Relaxed structures from a DFT study of interstitial H at the Σ5 (310)[001] symmetric tilt grain boundary in θ-CuAl2

They can include metastable forms and reference structures, such as a clean host or a free molecule. Learned potentials proposed many of the starting structures, and made any amorphous part.

A slab (Al112Cu56H), relaxed in r2SCAN with the first 28 atoms held:
169
Lattice="9.5995 0 0 -2.3999 9.4891 0 0 0 38.23" pbc="T T F"
Cu -1.171 4.779 16.171
Cu 1.175 4.779 16.171
Cu 3.628 4.779 16.171
Cu 5.974 4.779 16.171
Al 2.402 2.585 16.505
Al 7.201 2.585 16.505
Al 0.002 8.845 16.641
Al 4.801 8.845 16.641
Al 0.002 6.408 18.136
Al 4.801 6.408 18.136
Cu 1.198 1.093 18.152
Cu 3.605 1.093 18.152
Cu 5.998 1.093 18.152
Cu 8.405 1.093 18.152
Al 0.002 3.423 18.158
Al 4.801 3.423 18.158
Al 2.402 5.254 18.166
Al 7.201 5.254 18.166
Al 2.402 8.339 18.163
Al 7.201 8.339 18.163
Al 0.002 8.835 19.67
Al 4.801 8.835 19.67
Al 2.402 2.576 19.808
Al 7.201 2.576 19.808
Cu -1.171 4.767 20.154
Cu 1.176 4.767 20.154
Cu 3.628 4.767 20.154
Cu 5.975 4.767 20.154
Al 2.41 0.141 6.518
Al 7.21 0.141 6.517
Al 0.005 6.916 6.589
Al 4.806 6.916 6.589
Cu -1.18 4.748 6.791
Cu 1.2 4.749 6.789
Cu 3.62 4.748 6.791
Cu 6 4.749 6.789
Al 2.412 8.762 7.138
Al 7.211 8.762 7.138
Al 0.01 2.616 7.183
Al 4.81 2.617 7.184
Al 2.408 3.214 8.347
Al 7.208 3.214 8.347
Al 2.411 6.342 8.287
Al 7.211 6.342 8.287
Cu 1.213 0.978 8.628
Cu 3.603 0.978 8.627
Cu 6.013 0.978 8.627
Cu 8.403 0.978 8.627
Al 0.015 5.065 9.021
Al 4.815 5.065 9.021
Al 0.01 8.247 8.976
Al 4.81 8.247 8.976
Al 0.003 2.603 10.166
Al 4.803 2.603 10.166
Al 2.41 8.93 10.276
Al 7.21 8.93 10.276
Cu -1.191 6.697 10.547
Cu 1.216 6.698 10.547
Cu 3.609 6.697 10.546
Cu 6.016 6.698 10.548
Al 2.411 4.45 10.758
Al 7.211 4.451 10.758
Al 2.405 1.224 10.88
Al 7.205 1.224 10.88
Al 0.006 5.127 12.142
Al 4.806 5.127 12.142
Al 0.008 8.323 12.116
Al 4.807 8.324 12.115
Cu 1.205 2.885 12.4
Cu 3.601 2.885 12.403
Cu 6.005 2.885 12.399
Cu 8.401 2.885 12.403
Al 0.004 0.637 12.689
Al 4.803 0.637 12.689
Al 2.411 6.974 12.778
Al 7.211 6.974 12.779
Al 2.399 4.54 13.942
Al 7.199 4.539 13.943
Al 2.402 1.351 14.065
Al 7.201 1.351 14.065
Cu -1.194 8.602 14.37
Cu 1.201 8.6 14.368
Cu 3.606 8.602 14.369
Cu 6 8.6 14.369
Al 0.002 6.338 14.539
Al 4.801 6.338 14.539
Al 0.002 3.156 14.627
Al 4.802 3.155 14.627
Al -0.001 0.771 15.909
Al 4.799 0.77 15.909
Al 2.402 6.984 15.892
Al 7.201 6.983 15.893
Al 0.001 0.748 20.407
Al 4.801 0.748 20.406
Al 2.401 6.972 20.432
Al 7.198 6.971 20.436
Al 0.004 3.137 21.674
Al 4.804 3.137 21.676
Al 0.002 6.319 21.796
Al 4.801 6.319 21.795
Cu -1.193 8.58 21.955
Cu 1.198 8.579 21.953
Cu 3.606 8.579 21.952
Cu 5.998 8.58 21.961
Al 2.402 1.328 22.241
Al 7.202 1.328 22.241
Al 2.401 4.532 22.381
Al 7.2 4.529 22.379
Al 0.005 0.618 23.63
Al 4.804 0.618 23.619
Al 2.407 6.958 23.569
Al 7.206 6.953 23.565
Cu 1.205 2.86 23.889
Cu 3.602 2.862 23.892
Cu 6.005 2.86 23.894
Cu 8.403 2.863 23.889
Al 0.006 5.107 24.193
Al 4.803 5.108 24.189
Al 0.003 8.302 24.215
Al 4.801 8.299 24.219
Al 2.407 1.22 25.432
Al 7.21 1.218 25.433
Al 2.402 4.428 25.526
Al 7.21 4.429 25.53
Cu -1.19 6.682 25.813
Cu 1.206 6.685 25.814
Cu 3.608 6.678 25.823
Cu 6.007 6.676 25.814
Al 2.41 8.92 26.034
Al 0.007 2.601 26.118
Al 4.806 2.602 26.115
Al 7.207 8.914 26.056
Al 0.008 5.013 27.332
Al 4.811 5.014 27.332
Al 0.016 8.229 27.459
Al 4.809 8.228 27.463
Cu 1.213 0.976 27.678
Cu 3.605 0.974 27.666
Cu 6.017 0.974 27.668
Cu 8.408 0.976 27.676
Al 2.381 3.217 27.925
Al 7.233 3.217 27.93
Al 2.401 6.383 28.048
Al 7.211 6.38 28.047
Al 4.808 2.6 29.129
Al 2.412 8.838 29.192
Al 7.213 8.829 29.204
Al 0.007 2.519 29.263
Cu 1.197 4.747 29.578
Cu -1.186 4.75 29.589
Cu 3.609 4.752 29.581
Cu 6.009 4.755 29.588
Al 2.402 0.618 29.933
Al 7.218 0.614 29.933
Al -0.001 6.984 29.88
Al 4.811 6.984 29.886
Al 2.402 6.371 31.001
Al 7.209 6.386 31.039
Al 7.218 3.045 31.075
Al 2.405 3.05 31.078
Al 4.803 1.25 31.431
Cu -1.206 8.518 31.438
Cu 6.02 8.515 31.44
Cu 1.22 8.508 31.452
Cu 3.594 8.505 31.455
Al 0.004 1.193 31.659
Al 0.012 3.914 31.71
Al 4.814 3.918 31.687
H 2.412 9.276 32.534

A slab (Al112Cu56H), relaxed in r2SCAN with the first 28 atoms held:
169
Lattice="9.5995 0 0 -2.3999 9.4891 0 0 0 38.23" pbc="T T F"
Cu -1.171 4.779 16.171
Cu 1.175 4.779 16.171
Cu 3.628 4.779 16.171
Cu 5.974 4.779 16.171
Al 2.402 2.585 16.505
Al 7.201 2.585 16.505
Al 0.002 8.845 16.641
Al 4.801 8.845 16.641
Al 0.002 6.408 18.136
Al 4.801 6.408 18.136
Cu 1.198 1.093 18.152
Cu 3.605 1.093 18.152
Cu 5.998 1.093 18.152
Cu 8.405 1.093 18.152
Al 0.002 3.423 18.158
Al 4.801 3.423 18.158
Al 2.402 5.254 18.166
Al 7.201 5.254 18.166
Al 2.402 8.339 18.163
Al 7.201 8.339 18.163
Al 0.002 8.835 19.67
Al 4.801 8.835 19.67
Al 2.402 2.576 19.808
Al 7.201 2.576 19.808
Cu -1.171 4.767 20.154
Cu 1.176 4.767 20.154
Cu 3.628 4.767 20.154
Cu 5.975 4.767 20.154
Al 2.413 0.141 6.517
Al 7.212 0.143 6.517
Al 0.011 6.917 6.59
Al 4.811 6.917 6.591
Cu -1.177 4.749 6.793
Cu 1.203 4.749 6.791
Cu 3.623 4.749 6.794
Cu 6.002 4.749 6.791
Al 2.414 8.764 7.14
Al 7.213 8.764 7.139
Al 0.011 2.617 7.184
Al 4.811 2.617 7.184
Al 2.409 3.214 8.349
Al 7.209 3.214 8.348
Al 2.413 6.343 8.288
Al 7.214 6.344 8.287
Cu 1.215 0.979 8.628
Cu 3.605 0.979 8.628
Cu 6.014 0.98 8.627
Cu 8.405 0.979 8.628
Al 0.017 5.066 9.022
Al 4.816 5.065 9.023
Al 0.012 8.247 8.976
Al 4.811 8.249 8.977
Al 0.004 2.603 10.167
Al 4.804 2.603 10.167
Al 2.411 8.931 10.276
Al 7.211 8.931 10.276
Cu -1.19 6.697 10.547
Cu 1.217 6.698 10.547
Cu 3.61 6.698 10.547
Cu 6.017 6.698 10.547
Al 2.412 4.452 10.76
Al 7.211 4.451 10.759
Al 2.407 1.225 10.881
Al 7.206 1.226 10.88
Al 0.008 5.127 12.143
Al 4.807 5.127 12.142
Al 0.008 8.323 12.116
Al 4.808 8.325 12.114
Cu 1.205 2.885 12.4
Cu 3.602 2.886 12.404
Cu 6.005 2.885 12.4
Cu 8.402 2.885 12.404
Al 0.004 0.637 12.689
Al 4.803 0.638 12.688
Al 2.411 6.974 12.778
Al 7.211 6.974 12.778
Al 2.399 4.54 13.943
Al 7.199 4.539 13.942
Al 2.402 1.35 14.064
Al 7.202 1.35 14.065
Cu -1.194 8.602 14.369
Cu 1.201 8.6 14.368
Cu 3.606 8.602 14.369
Cu 6 8.599 14.368
Al 0.002 6.338 14.54
Al 4.802 6.338 14.539
Al 0.002 3.155 14.628
Al 4.803 3.156 14.627
Al 0 0.769 15.909
Al 4.799 0.771 15.908
Al 2.401 6.984 15.892
Al 7.202 6.983 15.893
Al 0.002 0.75 20.406
Al 4.801 0.751 20.408
Al 2.397 6.972 20.433
Al 7.202 6.973 20.436
Al 0.005 3.139 21.68
Al 4.803 3.14 21.68
Al 0.003 6.32 21.793
Al 4.801 6.321 21.788
Cu -1.193 8.583 21.957
Cu 1.2 8.582 21.956
Cu 3.607 8.582 21.951
Cu 5.999 8.583 21.952
Al 2.404 1.328 22.247
Al 7.203 1.327 22.248
Al 2.399 4.529 22.384
Al 7.203 4.527 22.38
Al 0.001 0.613 23.638
Al 4.803 0.615 23.634
Al 2.408 6.958 23.564
Al 7.214 6.954 23.557
Cu 1.204 2.855 23.903
Cu 3.602 2.859 23.894
Cu 6.007 2.858 23.898
Cu 8.405 2.863 23.894
Al 0.005 5.108 24.18
Al 4.803 5.104 24.177
Al 0.005 8.292 24.221
Al 4.806 8.306 24.209
Al 2.416 1.208 25.44
Al 7.22 1.217 25.442
Al 2.405 4.428 25.524
Al 7.207 4.424 25.534
Cu -1.187 6.666 25.818
Cu 1.207 6.666 25.821
Cu 3.606 6.689 25.802
Cu 6.009 6.68 25.782
Al 0.016 2.593 26.14
Al 4.81 2.589 26.126
Al 2.402 8.918 26.059
Al 7.226 8.911 26.064
Al 4.8 5.017 27.29
Al 0.005 5.004 27.375
Al 4.821 8.248 27.409
Al 0.032 8.199 27.5
Cu 1.242 0.96 27.695
Cu 3.617 0.97 27.692
Cu 6.024 0.982 27.696
Cu 8.417 0.968 27.687
Al 2.392 3.207 27.921
Al 7.212 3.197 27.946
Al 7.214 6.361 28.033
Al 2.382 6.378 28.055
Al 2.472 8.827 29.211
Al 7.257 8.809 29.189
Al 0.005 2.484 29.26
Al 4.787 2.541 29.294
Cu 3.602 4.751 29.493
Cu 5.988 4.75 29.5
Cu 8.388 4.695 29.631
Cu 1.201 4.701 29.67
Al 4.862 7.001 29.772
Al 0.039 6.912 29.914
Al 2.49 0.65 29.992
Al 7.288 0.703 29.984
Al 2.524 3.099 31.126
Al 2.484 6.341 31.088
Al 7.178 6.289 31.145
Al 6.966 3.197 31.253
Cu -1.131 8.436 31.413
Cu 1.3 8.491 31.419
Cu 3.694 8.469 31.419
Cu 6.087 8.498 31.395
Al 0.174 1.118 31.629
Al 5.006 1.151 31.614
Al -0.05 3.754 31.7
Al 4.758 4.8 31.761
H 3.639 3.504 32.404

A slab (Al112Cu56H), relaxed in r2SCAN with the first 28 atoms held:
169
Lattice="9.5995 0 0 -2.3999 9.4891 0 0 0 38.23" pbc="T T F"
Cu -1.171 4.779 16.171
Cu 1.175 4.779 16.171
Cu 3.628 4.779 16.171
Cu 5.974 4.779 16.171
Al 2.402 2.585 16.505
Al 7.201 2.585 16.505
Al 0.002 8.845 16.641
Al 4.801 8.845 16.641
Al 0.002 6.408 18.136
Al 4.801 6.408 18.136
Cu 1.198 1.093 18.152
Cu 3.605 1.093 18.152
Cu 5.998 1.093 18.152
Cu 8.405 1.093 18.152
Al 0.002 3.423 18.158
Al 4.801 3.423 18.158
Al 2.402 5.254 18.166
Al 7.201 5.254 18.166
Al 2.402 8.339 18.163
Al 7.201 8.339 18.163
Al 0.002 8.835 19.67
Al 4.801 8.835 19.67
Al 2.402 2.576 19.808
Al 7.201 2.576 19.808
Cu -1.171 4.767 20.154
Cu 1.176 4.767 20.154
Cu 3.628 4.767 20.154
Cu 5.975 4.767 20.154
H 3.877 5.87 5.528
Al 7.201 0.13 6.522
Al 2.411 0.153 6.515
Al -0.058 6.918 6.578
Cu 3.611 4.75 6.714
Al 4.7 6.928 6.685
Cu -1.187 4.733 6.804
Cu 1.177 4.753 6.783
Cu 6.022 4.712 6.868
Al 7.22 8.772 7.129
Al 0.013 2.602 7.168
Al 4.811 2.603 7.177
Al 2.393 8.749 7.164
Al 2.407 3.229 8.317
Al 2.368 6.322 8.323
Al 7.205 6.361 8.281
Al 7.236 3.183 8.38
Cu 1.218 0.988 8.633
Cu 3.602 0.986 8.631
Cu 6.01 0.97 8.626
Cu 8.409 0.963 8.626
Al -0.004 5.056 9.028
Al 4.772 5.092 8.998
Al 0.001 8.249 8.972
Al 4.806 8.278 9.036
Al 4.802 2.623 10.145
Al 0.003 2.599 10.17
Al 2.393 8.936 10.288
Al 7.227 8.934 10.289
Cu 6.011 6.688 10.529
Cu -1.194 6.697 10.554
Cu 1.207 6.702 10.556
Cu 3.603 6.7 10.567
Al 2.409 4.455 10.747
Al 7.216 4.455 10.771
Al 2.408 1.224 10.884
Al 7.204 1.231 10.877
Al 0.002 8.325 12.124
Al 4.806 8.324 12.117
Al 0.006 5.127 12.151
Al 4.808 5.138 12.158
Cu 1.208 2.894 12.398
Cu 3.602 2.895 12.387
Cu 6.003 2.89 12.385
Cu 8.405 2.877 12.409
Al 0.012 0.64 12.695
Al 4.802 0.641 12.692
Al 2.407 6.977 12.786
Al 7.207 6.975 12.777
Al 2.399 4.541 13.945
Al 7.199 4.539 13.939
Al 2.404 1.353 14.054
Al 7.201 1.354 14.064
Cu -1.193 8.604 14.377
Cu 1.2 8.604 14.371
Cu 3.606 8.607 14.37
Cu 6 8.601 14.363
Al 0.005 6.343 14.546
Al 4.801 6.342 14.548
Al 0.003 3.154 14.629
Al 4.8 3.16 14.618
Al -0.002 0.771 15.91
Al 4.8 0.777 15.908
Al 2.403 6.985 15.893
Al 7.199 6.984 15.895
Al 0.001 0.748 20.407
Al 4.801 0.749 20.406
Al 2.399 6.972 20.433
Al 7.199 6.972 20.434
Al 0.005 3.139 21.676
Al 4.804 3.139 21.677
Al 0.001 6.321 21.791
Al 4.801 6.321 21.791
Cu -1.194 8.581 21.953
Cu 1.199 8.581 21.958
Cu 3.605 8.581 21.953
Cu 5.998 8.581 21.957
Al 2.403 1.329 22.243
Al 7.202 1.328 22.243
Al 2.401 4.53 22.381
Al 7.2 4.531 22.381
Al 0.004 0.618 23.629
Al 4.804 0.618 23.63
Al 2.407 6.955 23.565
Al 7.207 6.956 23.565
Cu 1.206 2.86 23.895
Cu 3.603 2.863 23.892
Cu 6.005 2.861 23.895
Cu 8.402 2.863 23.891
Al 0.004 5.108 24.184
Al 4.804 5.108 24.183
Al 0.003 8.298 24.217
Al 4.803 8.298 24.216
Al 2.407 1.219 25.433
Al 7.207 1.219 25.432
Al 2.406 4.426 25.535
Al 7.206 4.426 25.535
Cu -1.191 6.676 25.812
Cu 1.206 6.674 25.81
Cu 3.608 6.676 25.812
Cu 6.006 6.675 25.809
Al 2.407 8.914 26.05
Al 7.207 8.915 26.049
Al 0.006 2.604 26.123
Al 4.806 2.603 26.123
Al 0.008 5.014 27.339
Al 4.808 5.013 27.338
Al 0.011 8.229 27.451
Al 4.811 8.229 27.451
Cu 1.213 0.977 27.671
Cu 3.605 0.978 27.669
Cu 6.013 0.978 27.671
Cu 8.404 0.978 27.669
Al 2.405 3.212 27.943
Al 7.205 3.212 27.943
Al 2.405 6.377 28.047
Al 7.205 6.377 28.046
Al 0.005 2.526 29.246
Al 4.805 2.526 29.246
Al 2.41 8.837 29.19
Al 7.21 8.836 29.19
Cu -1.19 4.748 29.588
Cu 1.201 4.748 29.588
Cu 3.61 4.748 29.589
Cu 6.001 4.748 29.587
Al 2.408 0.63 29.931
Al 7.208 0.631 29.931
Al 0.004 6.982 29.865
Al 4.804 6.983 29.865
Al 2.404 6.388 31.029
Al 7.204 6.387 31.031
Al 2.41 3.05 31.088
Al 7.209 3.051 31.088
Cu -1.205 8.52 31.42
Cu 1.216 8.52 31.419
Cu 3.595 8.521 31.42
Cu 6.016 8.52 31.419
Al 0.004 1.198 31.632
Al 4.802 1.198 31.631
Al 0.011 3.914 31.703
Al 4.811 3.915 31.704
